Relaxed crystal structures

Zr3Ni3Sb4 (I-43d), relaxed in HSEsol:
{"group": "I-43d", "cell": {"a": 8.971}, "sites": [["Zr", "12a", 0.375, 0, 0.25], ["Ni", "12b", 0.875, 0, 0.25], ["Sb", "16c", 0.0819, 0.0819, 0.0819]]}
